Relaxed structures from a DFT study of these cases:
- tetrakis(dimethylamido)hafnium adsorbed on a full inhibitor layer of trimethoxy(propyl)silane (bound by Si(nPr)(OMe)3 → SiC6H15O3* + ½ H2; 1.9 per nm²), less one molecule per cell, on bare Ru(0001)
- the reaction Hf(NMe2)4 → Hf(NMe2)3* + NMe2* (Hf(NMe2)4 = tetrakis(dimethylamido)hafnium) at a full inhibitor layer of trimethoxy(propyl)silane (bound by Si(nPr)(OMe)3 → SiC6H15O3* + ½ H2; 1.9 per nm²) on bare Ru(0001)
- the reaction Hf(NMe2)4 → C8H23HfN4* + H* (by C-H scission; Hf(NMe2)4 = tetrakis(dimethylamido)hafnium) at a full inhibitor layer of trimethoxy(propyl)silane (bound by Si(nPr)(OMe)3 → SiC6H15O3* + ½ H2; 1.9 per nm²), less one molecule per cell, on bare Ru(0001)
- the reaction [C6H15O3Si]* + Hf(NMe2)4 → NMe2* + [C6H15O3Si]Hf(NMe2)3* (Hf(NMe2)4 = tetrakis(dimethylamido)hafnium) at a full inhibitor layer of trimethoxy(propyl)silane (bound by Si(nPr)(OMe)3 → SiC6H15O3* + ½ H2; 1.9 per nm²) on bare Ru(0001)
- the reaction Hf(NMe2)4 → C8H23HfN4* + H* (by C-H scission; Hf(NMe2)4 = tetrakis(dimethylamido)hafnium) at a full inhibitor layer of trimethoxy(propyl)silane (bound by Si(nPr)(OMe)3 → SiC6H15O3* + ½ H2; 1.9 per nm²) on bare Ru(0001)
- tetrakis(dimethylamido)hafnium adsorbed on a full inhibitor layer of trimethoxy(propyl)silane (bound by Si(nPr)(OMe)3 → SiC6H15O3* + ½ H2; 1.9 per nm²) on bare Ru(0001)

They can include metastable forms and reference structures, such as a clean host or a free molecule. Learned potentials proposed many of the starting structures, and made any amorphous part.

A slab (C26H69HfN4O9Ru100Si3), relaxed in r2SCAN+rVV10 with the first 50 atoms held:
212
Lattice="13.485 0 0 -6.7425 11.6784 0 0 0 30" pbc="T T F"
Ru 0 1.557 6
Ru 2.697 1.557 6
Ru 5.394 1.557 6
Ru 8.091 1.557 6
Ru 10.788 1.557 6
Ru -1.349 3.893 6
Ru 1.348 3.893 6
Ru 4.045 3.893 6
Ru 6.742 3.893 6
Ru 9.439 3.893 6
Ru -2.697 6.229 6
Ru 0 6.229 6
Ru 2.697 6.229 6
Ru 5.394 6.229 6
Ru 8.091 6.229 6
Ru -4.046 8.564 6
Ru -1.349 8.564 6
Ru 1.348 8.564 6
Ru 4.045 8.564 6
Ru 6.742 8.564 6
Ru -5.394 10.9 6
Ru -2.697 10.9 6
Ru 0 10.9 6
Ru 2.697 10.9 6
Ru 5.394 10.9 6
Ru 1.348 0.779 8.126
Ru 4.045 0.779 8.126
Ru 6.742 0.779 8.126
Ru 9.439 0.779 8.126
Ru 12.136 0.779 8.126
Ru 0 3.114 8.126
Ru 2.697 3.114 8.126
Ru 5.394 3.114 8.126
Ru 8.091 3.114 8.126
Ru 10.788 3.114 8.126
Ru -1.349 5.45 8.126
Ru 1.348 5.45 8.126
Ru 4.045 5.45 8.126
Ru 6.742 5.45 8.126
Ru 9.439 5.45 8.126
Ru -2.697 7.786 8.126
Ru 0 7.786 8.126
Ru 2.697 7.786 8.126
Ru 5.394 7.786 8.126
Ru 8.091 7.786 8.126
Ru -4.046 10.121 8.126
Ru -1.349 10.121 8.126
Ru 1.348 10.121 8.126
Ru 4.045 10.121 8.126
Ru 6.742 10.121 8.126
Ru -0.001 1.552 10.249
Ru 2.69 1.557 10.245
Ru 5.399 1.555 10.249
Ru 4.043 3.893 10.249
Ru -2.695 6.224 10.242
Ru 5.39 6.228 10.242
Ru -1.348 8.571 10.246
Ru 4.044 8.564 10.249
Ru 8.09 1.554 10.256
Ru 10.789 1.558 10.254
Ru -1.347 3.893 10.25
Ru 1.345 3.898 10.262
Ru 6.738 3.892 10.258
Ru 9.44 3.897 10.252
Ru -0.002 6.225 10.252
Ru 2.696 6.227 10.256
Ru 8.09 6.241 10.257
Ru -4.055 8.567 10.271
Ru 1.346 8.56 10.254
Ru 6.749 8.563 10.258
Ru -5.391 10.894 10.27
Ru -2.696 10.899 10.25
Ru 0.003 10.906 10.254
Ru 2.691 10.901 10.263
Ru 5.391 10.905 10.25
Ru 1.355 0.791 12.281
Ru 4.016 0.8 12.278
Ru 9.472 0.799 12.346
Ru 12.136 0.778 12.27
Ru -0.003 3.083 12.336
Ru 2.723 3.094 12.281
Ru 5.359 3.127 12.306
Ru 8.106 3.143 12.287
Ru 10.768 3.119 12.278
Ru 4.057 5.447 12.291
Ru 6.732 5.423 12.3
Ru 9.424 5.422 12.283
Ru 1.374 5.467 12.342
Ru -2.683 7.79 12.287
Ru -0.005 7.802 12.274
Ru 2.727 7.785 12.283
Ru 5.347 7.781 12.283
Ru -1.347 10.106 12.274
Ru 1.346 10.084 12.34
Ru 4.054 10.11 12.273
Ru 6.702 10.136 12.342
Ru 6.721 0.802 12.353
Ru -1.379 5.465 12.354
Ru 8.073 7.754 12.375
Ru -4.018 10.137 12.351
H -2.478 7.577 14.404
C 6.505 0.765 14.518
C -1.556 5.603 14.522
H 6.734 5.769 14.495
O 9.46 0.755 14.627
H 5.35 2.619 14.561
O -0.061 3.129 14.615
O 1.3 5.502 14.635
C 7.977 7.548 14.562
O 1.359 10.128 14.598
O 6.695 10.137 14.617
H -0.999 11.661 14.643
H 5.823 7.26 14.67
O -4.109 10.073 14.658
H 3.371 0.314 14.8
H 7.827 3.228 14.777
H -2.464 5.042 14.789
H -0.762 7.61 14.756
H 4.76 10.777 14.78
H 0.51 1.178 14.86
H 8.887 7.01 14.862
H 2.958 8.84 14.86
H 3.104 6.384 15.026
C 6.748 6.759 15.011
C -1.68 7.049 14.99
Si 8.048 0.032 15.116
H 11.345 1.42 15.066
H 1.809 2.358 15.136
H 3.115 4.619 15.122
Si -0.087 4.727 15.117
C 6.055 2.052 15.212
H 10.079 2.658 15.157
Si 8.008 9.263 15.153
C 0.745 2.155 15.297
H 1.354 8.187 15.259
C 1.992 9.07 15.326
C 10.318 1.613 15.383
C 2.536 5.515 15.366
C 5.511 10.295 15.411
C -3.517 11.116 15.443
C 7.179 2.982 15.633
H 5.134 9.323 15.741
H -2.547 10.771 15.81
H 6.788 3.927 16.009
H 5.45 1.804 16.098
H 5.739 10.914 16.281
H -4.163 11.38 16.283
H 10.193 1.411 16.449
H 0.517 2.158 16.366
H 7.8 2.535 16.416
H 2.333 5.569 16.438
H 2.136 9.365 16.367
C 6.628 6.478 16.509
C -2.039 7.254 16.459
H 5.771 5.83 16.718
H -2.966 6.728 16.704
H -2.184 8.316 16.678
H 3.89 3.289 16.825
O 0.121 4.635 16.758
O 7.861 9.555 16.772
O 1.502 11.652 16.758
H 7.526 5.979 16.885
H -1.25 6.875 17.111
H 6.494 7.405 17.073
H -1.882 4.573 17.338
H 3.554 7.408 17.299
H 0.117 10.205 17.348
H 6.313 0.213 17.497
H -0.993 3.049 17.527
H 1.015 7.342 17.548
H 2.322 3.434 17.627
C -0.911 4.141 17.598
C 0.435 11.227 17.59
C 3.34 3.036 17.743
H 8.833 7.95 17.673
H 3.257 1.936 17.781
C -4.86 9.012 17.827
H -3.907 9.541 17.936
H 5.969 3.384 18.241
C 3.583 7.313 18.396
H -0.659 4.4 18.627
H 4.516 6.795 18.648
C 1.194 7.267 18.631
H 0.781 11.245 18.625
H 3.652 8.333 18.809
H 8.058 9.124 18.754
N 3.977 3.57 18.931
N 2.439 6.598 18.923
H 1.179 8.291 19.038
C 5.331 3.099 19.092
H 0.351 6.719 19.06
H 5.369 2.001 19.168
H 1.29 2.033 19.592
H -0.38 2.47 19.992
H 5.771 3.515 20
Hf 2.8 4.872 19.953
C 0.665 2.537 20.332
N 1.086 3.907 20.504
H -0.785 4.717 21.098
H 0.73 1.969 21.273
H 4.195 7.435 21.272
C 0.254 4.621 21.452
N 3.823 5.404 21.624
H 0.634 5.637 21.618
C 4.331 6.686 22.054
H 3.576 3.426 22.301
H 5.403 6.636 22.297
H 0.22 4.121 22.432
C 3.982 4.385 22.643
H 5.04 4.224 22.894
H 3.815 7.047 22.958
H 3.459 4.649 23.575

A slab (C26H69HfN4O9Ru100Si3), relaxed in r2SCAN+rVV10 with the first 50 atoms held:
212
Lattice="13.485 0 0 -6.7425 11.6784 0 0 0 30" pbc="T T F"
Ru 0 1.557 6
Ru 2.697 1.557 6
Ru 5.394 1.557 6
Ru 8.091 1.557 6
Ru 10.788 1.557 6
Ru -1.349 3.893 6
Ru 1.348 3.893 6
Ru 4.045 3.893 6
Ru 6.742 3.893 6
Ru 9.439 3.893 6
Ru -2.697 6.229 6
Ru 0 6.229 6
Ru 2.697 6.229 6
Ru 5.394 6.229 6
Ru 8.091 6.229 6
Ru -4.046 8.564 6
Ru -1.349 8.564 6
Ru 1.348 8.564 6
Ru 4.045 8.564 6
Ru 6.742 8.564 6
Ru -5.394 10.9 6
Ru -2.697 10.9 6
Ru 0 10.9 6
Ru 2.697 10.9 6
Ru 5.394 10.9 6
Ru 1.348 0.779 8.126
Ru 4.045 0.779 8.126
Ru 6.742 0.779 8.126
Ru 9.439 0.779 8.126
Ru 12.136 0.779 8.126
Ru 0 3.114 8.126
Ru 2.697 3.114 8.126
Ru 5.394 3.114 8.126
Ru 8.091 3.114 8.126
Ru 10.788 3.114 8.126
Ru -1.349 5.45 8.126
Ru 1.348 5.45 8.126
Ru 4.045 5.45 8.126
Ru 6.742 5.45 8.126
Ru 9.439 5.45 8.126
Ru -2.697 7.786 8.126
Ru 0 7.786 8.126
Ru 2.697 7.786 8.126
Ru 5.394 7.786 8.126
Ru 8.091 7.786 8.126
Ru -4.046 10.121 8.126
Ru -1.349 10.121 8.126
Ru 1.348 10.121 8.126
Ru 4.045 10.121 8.126
Ru 6.742 10.121 8.126
Ru -0.001 1.552 10.249
Ru 2.691 1.558 10.246
Ru 5.4 1.554 10.248
Ru 4.043 3.894 10.247
Ru -2.695 6.224 10.243
Ru 5.39 6.228 10.243
Ru -1.348 8.57 10.247
Ru 4.044 8.564 10.249
Ru 8.09 1.556 10.255
Ru 10.789 1.557 10.254
Ru -1.347 3.894 10.251
Ru 1.346 3.897 10.262
Ru 6.74 3.891 10.259
Ru 9.44 3.897 10.253
Ru -0.002 6.224 10.254
Ru 2.696 6.228 10.256
Ru 8.09 6.24 10.257
Ru -4.055 8.567 10.271
Ru 1.347 8.56 10.254
Ru 6.749 8.563 10.257
Ru -5.391 10.895 10.27
Ru -2.695 10.899 10.251
Ru 0.003 10.907 10.255
Ru 2.692 10.901 10.263
Ru 5.392 10.905 10.25
Ru 1.354 0.792 12.281
Ru 4.015 0.801 12.276
Ru 9.468 0.798 12.345
Ru 12.135 0.777 12.27
Ru -0.003 3.083 12.336
Ru 2.723 3.091 12.279
Ru 5.361 3.127 12.304
Ru 8.105 3.142 12.288
Ru 10.767 3.119 12.28
Ru 4.06 5.448 12.29
Ru 6.734 5.421 12.303
Ru 9.425 5.419 12.285
Ru 1.378 5.465 12.342
Ru -2.684 7.791 12.286
Ru -0.005 7.8 12.275
Ru 2.73 7.785 12.283
Ru 5.347 7.783 12.282
Ru -1.346 10.105 12.273
Ru 1.349 10.083 12.339
Ru 4.055 10.11 12.274
Ru 6.703 10.135 12.342
Ru 6.72 0.802 12.352
Ru -1.377 5.465 12.357
Ru 8.077 7.754 12.371
Ru -4.018 10.137 12.35
H -2.448 7.583 14.447
C 6.474 0.726 14.514
C -1.513 5.616 14.528
H 6.752 5.76 14.485
O 9.438 0.745 14.62
H 5.264 2.542 14.575
O -0.07 3.127 14.616
O 1.342 5.483 14.638
C 8.002 7.542 14.555
O 1.352 10.116 14.586
O 6.699 10.128 14.624
H -1.007 11.594 14.609
H 5.852 7.252 14.71
H -0.715 7.627 14.701
O -4.104 10.076 14.661
H 3.343 0.332 14.781
H 0.431 1.156 14.848
H -2.421 5.064 14.816
H 4.756 10.747 14.777
H 7.676 3.266 14.872
H 8.92 7.015 14.852
H 2.957 8.847 14.914
H 11.307 1.459 15.045
H 3.206 6.261 14.958
C 6.783 6.742 15.016
C -1.618 7.065 14.991
Si 8.028 0.016 15.114
H 3.113 4.499 15.117
Si -0.054 4.724 15.12
C 5.966 1.98 15.229
H 1.76 2.29 15.169
H 10.005 2.657 15.173
H 1.347 8.161 15.211
Si 8.016 9.256 15.15
C 0.688 2.118 15.303
C 2.596 5.438 15.342
C 1.963 9.054 15.328
C 10.279 1.617 15.379
C 5.517 10.293 15.419
C -3.55 11.147 15.439
C 7.043 2.938 15.71
H 5.155 9.326 15.78
H -2.587 10.825 15.842
H 5.345 1.685 16.089
H 6.598 3.834 16.143
H 5.735 10.942 16.27
H -4.224 11.42 16.255
H 10.174 1.393 16.443
H 0.435 2.115 16.366
H 2.431 5.542 16.415
H 2.042 9.334 16.38
H 7.686 2.48 16.469
C 6.711 6.433 16.51
C -1.877 7.275 16.482
H 5.825 5.831 16.74
H -2.028 8.335 16.707
O 0.171 4.617 16.757
H 7.595 5.875 16.834
H -2.77 6.728 16.796
O 7.872 9.531 16.775
O 1.5 11.649 16.751
H 3.556 2.882 16.888
H -1.442 3.329 17.11
H -1.033 6.917 17.076
H 6.652 7.352 17.097
H 3.748 7.696 17.127
H -0.534 11.454 17.189
H 1.263 7.1 17.453
C -0.803 4.06 17.621
H -4.54 7.953 17.612
C 0.453 11.32 17.647
H 2.155 3.583 17.706
C 3.022 2.932 17.85
C -4.789 9.002 17.793
H -3.855 9.57 17.876
H -1.445 4.843 18.034
H 0.544 10.278 17.973
H 2.648 1.916 18.064
H 5.668 2.533 18.225
C 3.761 7.696 18.23
H -0.291 3.556 18.446
H 7.26 0.291 18.523
C 1.484 7.046 18.529
H 4.793 7.516 18.541
H 3.492 8.715 18.555
H 8.16 9.075 18.741
N 2.866 6.705 18.787
N 3.869 3.415 18.921
H 0.812 6.298 18.957
H 1.226 8.027 18.962
C 5.023 2.562 19.115
H 6.147 5.534 19.149
H 4.72 1.524 19.329
H 5.625 2.912 19.958
Hf 3.479 5.128 19.955
C 6.34 5.791 20.199
H 6.723 6.824 20.215
H 7.152 5.131 20.541
H 1.523 2.714 20.8
N 5.144 5.633 21
H 0.085 3.691 21.164
N 1.926 4.727 21.187
C 1.146 3.534 21.414
H 0.396 6.099 21.716
H 2.037 6.757 21.737
C 1.444 5.859 21.955
C 5.373 5.909 22.398
H 1.183 3.216 22.466
H 5.724 6.939 22.56
H 6.133 5.238 22.825
H 1.504 5.679 23.038
H 4.452 5.773 22.969

A slab (C18H45O9Ru100Si3), relaxed in r2SCAN+rVV10 with the first 50 atoms held:
175
Lattice="13.485 0 0 -6.7425 11.6784 0 0 0 27.5" pbc="T T F"
Ru 0 1.557 6
Ru 2.697 1.557 6
Ru 5.394 1.557 6
Ru 8.091 1.557 6
Ru 10.788 1.557 6
Ru -1.349 3.893 6
Ru 1.348 3.893 6
Ru 4.045 3.893 6
Ru 6.742 3.893 6
Ru 9.439 3.893 6
Ru -2.697 6.229 6
Ru 0 6.229 6
Ru 2.697 6.229 6
Ru 5.394 6.229 6
Ru 8.091 6.229 6
Ru -4.046 8.564 6
Ru -1.349 8.564 6
Ru 1.348 8.564 6
Ru 4.045 8.564 6
Ru 6.742 8.564 6
Ru -5.394 10.9 6
Ru -2.697 10.9 6
Ru 0 10.9 6
Ru 2.697 10.9 6
Ru 5.394 10.9 6
Ru 1.348 0.779 8.126
Ru 4.045 0.779 8.126
Ru 6.742 0.779 8.126
Ru 9.439 0.779 8.126
Ru 12.136 0.779 8.126
Ru 0 3.114 8.126
Ru 2.697 3.114 8.126
Ru 5.394 3.114 8.126
Ru 8.091 3.114 8.126
Ru 10.788 3.114 8.126
Ru -1.349 5.45 8.126
Ru 1.348 5.45 8.126
Ru 4.045 5.45 8.126
Ru 6.742 5.45 8.126
Ru 9.439 5.45 8.126
Ru -2.697 7.786 8.126
Ru 0 7.786 8.126
Ru 2.697 7.786 8.126
Ru 5.394 7.786 8.126
Ru 8.091 7.786 8.126
Ru -4.046 10.121 8.126
Ru -1.349 10.121 8.126
Ru 1.348 10.121 8.126
Ru 4.045 10.121 8.126
Ru 6.742 10.121 8.126
Ru -0.001 1.552 10.249
Ru 2.69 1.558 10.245
Ru 5.399 1.555 10.248
Ru 4.043 3.893 10.249
Ru -2.695 6.225 10.242
Ru 5.389 6.227 10.242
Ru -1.348 8.571 10.246
Ru -2.695 10.9 10.25
Ru 8.09 1.554 10.255
Ru 10.789 1.558 10.253
Ru -1.347 3.893 10.25
Ru 1.345 3.897 10.262
Ru 6.739 3.892 10.258
Ru 9.441 3.897 10.252
Ru -0.001 6.225 10.254
Ru 2.696 6.228 10.257
Ru 8.09 6.24 10.256
Ru -4.055 8.567 10.269
Ru 1.346 8.56 10.257
Ru 4.043 8.564 10.251
Ru 6.749 8.563 10.257
Ru -5.391 10.895 10.269
Ru 0.003 10.906 10.254
Ru 2.691 10.9 10.264
Ru 5.391 10.906 10.251
Ru 1.355 0.792 12.28
Ru 4.016 0.799 12.277
Ru 9.47 0.8 12.345
Ru 12.135 0.778 12.27
Ru -0.003 3.083 12.337
Ru 2.723 3.095 12.281
Ru 5.362 3.126 12.307
Ru 8.107 3.143 12.286
Ru 10.769 3.119 12.279
Ru 4.056 5.447 12.291
Ru 6.733 5.423 12.3
Ru 9.425 5.422 12.285
Ru 1.38 5.464 12.345
Ru -2.685 7.792 12.286
Ru -0.004 7.802 12.277
Ru 2.726 7.785 12.285
Ru 5.348 7.781 12.285
Ru -4.017 10.137 12.347
Ru -1.347 10.108 12.273
Ru 1.347 10.086 12.343
Ru 4.053 10.111 12.275
Ru 6.702 10.138 12.341
Ru 6.72 0.805 12.353
Ru -1.379 5.465 12.352
Ru 8.076 7.754 12.371
H -2.463 7.592 14.429
C 6.49 0.782 14.519
H 5.354 2.651 14.516
C -1.534 5.623 14.518
H 6.719 5.778 14.499
O 9.451 0.762 14.626
O -0.068 3.132 14.615
H 5.816 7.28 14.629
C 7.973 7.55 14.557
O -4.103 10.07 14.647
O 1.342 10.138 14.61
O 6.703 10.148 14.618
H -1.008 11.671 14.639
O 1.321 5.484 14.656
H -0.723 7.631 14.661
H 3.369 0.314 14.789
H -2.452 5.084 14.796
H 4.775 10.808 14.789
H 0.429 1.166 14.909
H 7.789 3.268 14.855
H 8.876 7.004 14.868
H 2.92 8.828 14.871
H 3.187 6.246 15.003
C 6.73 6.777 14.997
C -1.627 7.077 14.969
Si 8.034 0.048 15.117
H 11.328 1.447 15.067
H 1.785 2.298 15.088
H 10.052 2.674 15.141
Si -0.082 4.727 15.122
Si 8.013 9.265 15.144
C 6.016 2.069 15.2
C 0.722 2.146 15.301
H 3.055 4.498 15.261
H 1.313 8.206 15.302
C 1.966 9.079 15.347
C 10.298 1.634 15.378
C 2.546 5.456 15.406
C 5.513 10.287 15.407
C -3.504 11.111 15.43
C 7.123 2.989 15.685
H 5.119 9.308 15.687
H -2.526 10.769 15.778
H 5.354 1.825 16.046
H 6.713 3.916 16.086
H 5.74 10.864 16.305
H -4.138 11.365 16.282
H 10.171 1.44 16.445
H 0.54 2.201 16.377
H 2.129 9.388 16.382
H 7.727 2.518 16.467
H 2.332 5.624 16.462
C 6.572 6.527 16.497
C -1.867 7.317 16.458
H 5.696 5.903 16.697
H -2.017 8.381 16.66
O 0.102 4.637 16.765
H -2.757 6.78 16.797
O 7.885 9.547 16.768
O 1.496 11.675 16.758
H 7.449 6.013 16.901
H 6.45 7.465 17.043
H -1.018 6.971 17.052
H -1.931 4.444 17.207
H -0.016 10.335 17.292
H 6.374 0.372 17.6
C -0.945 4.173 17.6
H 8.888 7.917 17.588
C 0.421 11.293 17.6
H -0.906 3.084 17.71
C -4.806 8.972 17.784
H -3.852 9.502 17.883
H -0.829 4.625 18.587
H 0.805 11.186 18.616
H 8.139 9.051 18.729

A slab (C26H69HfN4O9Ru100Si3), relaxed in r2SCAN+rVV10 with the first 50 atoms held:
212
Lattice="13.485 0 0 -6.7425 11.6784 0 0 0 30" pbc="T T F"
Ru 0 1.557 6
Ru 2.697 1.557 6
Ru 5.394 1.557 6
Ru 8.091 1.557 6
Ru 10.788 1.557 6
Ru -1.349 3.893 6
Ru 1.348 3.893 6
Ru 4.045 3.893 6
Ru 6.742 3.893 6
Ru 9.439 3.893 6
Ru -2.697 6.229 6
Ru 0 6.229 6
Ru 2.697 6.229 6
Ru 5.394 6.229 6
Ru 8.091 6.229 6
Ru -4.046 8.564 6
Ru -1.349 8.564 6
Ru 1.348 8.564 6
Ru 4.045 8.564 6
Ru 6.742 8.564 6
Ru -5.394 10.9 6
Ru -2.697 10.9 6
Ru 0 10.9 6
Ru 2.697 10.9 6
Ru 5.394 10.9 6
Ru 1.348 0.779 8.126
Ru 4.045 0.779 8.126
Ru 6.742 0.779 8.126
Ru 9.439 0.779 8.126
Ru 12.136 0.779 8.126
Ru 0 3.114 8.126
Ru 2.697 3.114 8.126
Ru 5.394 3.114 8.126
Ru 8.091 3.114 8.126
Ru 10.788 3.114 8.126
Ru -1.349 5.45 8.126
Ru 1.348 5.45 8.126
Ru 4.045 5.45 8.126
Ru 6.742 5.45 8.126
Ru 9.439 5.45 8.126
Ru -2.697 7.786 8.126
Ru 0 7.786 8.126
Ru 2.697 7.786 8.126
Ru 5.394 7.786 8.126
Ru 8.091 7.786 8.126
Ru -4.046 10.121 8.126
Ru -1.349 10.121 8.126
Ru 1.348 10.121 8.126
Ru 4.045 10.121 8.126
Ru 6.742 10.121 8.126
Ru 0.007 1.555 10.246
Ru 5.397 1.559 10.236
Ru -2.69 6.226 10.243
Ru -0.005 6.227 10.24
Ru 5.395 6.235 10.242
Ru -1.353 8.572 10.233
Ru 4.048 8.569 10.239
Ru 0.004 10.901 10.244
Ru 2.685 1.57 10.253
Ru 8.097 1.551 10.253
Ru 10.781 1.553 10.262
Ru -1.349 3.895 10.253
Ru 1.347 3.896 10.251
Ru 4.032 3.887 10.268
Ru 6.742 3.893 10.255
Ru 9.447 3.891 10.252
Ru 2.696 6.226 10.25
Ru 8.09 6.237 10.258
Ru -4.056 8.566 10.265
Ru 1.348 8.563 10.25
Ru 6.746 8.563 10.261
Ru -5.395 10.896 10.268
Ru -2.695 10.904 10.256
Ru 2.692 10.898 10.269
Ru 5.388 10.901 10.255
Ru 1.354 0.776 12.281
Ru 4.029 0.778 12.269
Ru 6.721 0.798 12.327
Ru 12.136 0.78 12.272
Ru 5.409 3.119 12.286
Ru 8.124 3.141 12.284
Ru 10.776 3.101 12.277
Ru 6.751 5.43 12.286
Ru 9.427 5.427 12.278
Ru 1.338 5.536 12.306
Ru 4.044 5.473 12.314
Ru -2.674 7.794 12.28
Ru 0.003 7.774 12.268
Ru 2.711 7.773 12.283
Ru 5.346 7.791 12.281
Ru -4.019 10.128 12.34
Ru -1.351 10.108 12.267
Ru 1.334 10.079 12.332
Ru 4.049 10.101 12.281
Ru 6.708 10.128 12.343
Ru 9.462 0.785 12.36
Ru -0.047 3.093 12.356
Ru 2.741 3.089 12.442
Ru -1.382 5.457 12.374
Ru 8.069 7.748 12.368
H 1.433 4.01 13.258
H 5.786 2.967 14.299
H 3.645 5.484 14.311
H -2.608 7.543 14.406
C 6.466 0.899 14.469
C -1.796 5.536 14.532
H 5.559 0.313 14.629
H 12.47 1.03 14.553
H 3.937 2.085 14.61
C 3.062 2.753 14.604
O -0.361 2.978 14.643
H -2.83 5.137 14.616
H 6.854 5.698 14.556
C 8.005 7.517 14.551
O -4.067 9.992 14.582
O 1.129 10.062 14.611
O 6.764 10.127 14.63
O 9.331 0.584 14.758
H 8.297 3.042 14.793
H 1.126 6.192 14.762
H 8.934 6.998 14.822
H 5.87 7.131 14.751
H -0.899 7.51 14.754
H 2.042 8.239 14.777
H 4.792 10.627 14.792
H 2.205 2.139 14.892
H 0.691 1.227 14.969
H 5.07 4.636 15.003
C -1.835 6.994 15
C -0.306 1.641 15.133
C 6.267 2.291 15.054
C 6.831 6.69 15.062
H -2.105 10.23 15.108
Si 1.109 11.647 15.145
H 3.637 0.032 15.178
H 10.569 2.154 15.161
C 4.036 4.911 15.221
Si 8.068 9.223 15.157
C 1.971 9.164 15.353
C 5.537 10.068 15.368
C -3.084 10.638 15.383
C 7.496 3.025 15.548
N 3.173 3.833 15.545
Si -0.863 4.303 15.524
H 5.19 9.036 15.469
H 2.971 9.584 15.467
C 10.158 1.291 15.682
H 7.261 4.06 15.791
H 5.521 2.259 15.856
C 1.05 6.161 15.858
H 10.959 0.64 16.022
H 4.052 5.668 16.018
H -0.558 1.614 16.19
H 0.427 6.98 16.209
O 0.497 4.909 16.298
H 2.037 6.275 16.299
H 1.536 8.979 16.338
H -3.279 10.466 16.442
H 5.682 10.513 16.355
H 9.589 1.616 16.548
H 7.882 2.557 16.456
C -2.189 7.228 16.466
C 6.825 6.464 16.574
O -1.717 3.579 16.719
H -3.159 6.789 16.702
H -2.233 8.296 16.699
O -5.488 9.549 16.763
O 1.147 11.551 16.795
H 9.901 4.461 16.93
H 6.066 5.746 16.881
H 7.795 6.084 16.912
H 2.254 0.82 17.05
H -1.45 6.774 17.135
H 6.628 7.398 17.104
H 5.874 0.151 17.26
H 5.498 3.762 17.273
H -0.301 10.143 17.316
H 0.62 0.259 17.408
Hf 2.321 3.745 17.453
C 10.733 4.079 17.533
C -0.019 11.185 17.516
C 1.445 0.879 17.784
H 8.851 7.958 17.803
C -4.927 9 17.933
N 1.044 2.25 18.002
C 5.352 3.289 18.242
H 10.364 3.259 18.153
H -2.399 4.877 18.194
H -4.046 9.575 18.24
H 5.984 2.385 18.271
N 3.96 2.99 18.462
H -0.946 1.817 18.573
N 2.2 5.452 18.613
H 0.947 7.168 18.598
H 3.429 7.18 18.637
H 0.189 11.289 18.581
H 1.805 0.405 18.712
H 0.105 5.612 18.675
H 7.818 9.058 18.734
H 4.283 5.636 18.821
C -0.046 2.333 18.945
H 5.756 3.971 19.012
C 0.997 6.144 19.011
H -0.324 3.372 19.134
C 3.366 6.168 19.079
C 3.787 2.432 19.789
H 4.365 1.501 19.915
H 0.218 1.872 19.911
H 2.738 2.207 19.987
H 0.935 6.244 20.106
H 3.357 6.303 20.172
H 4.133 3.129 20.57
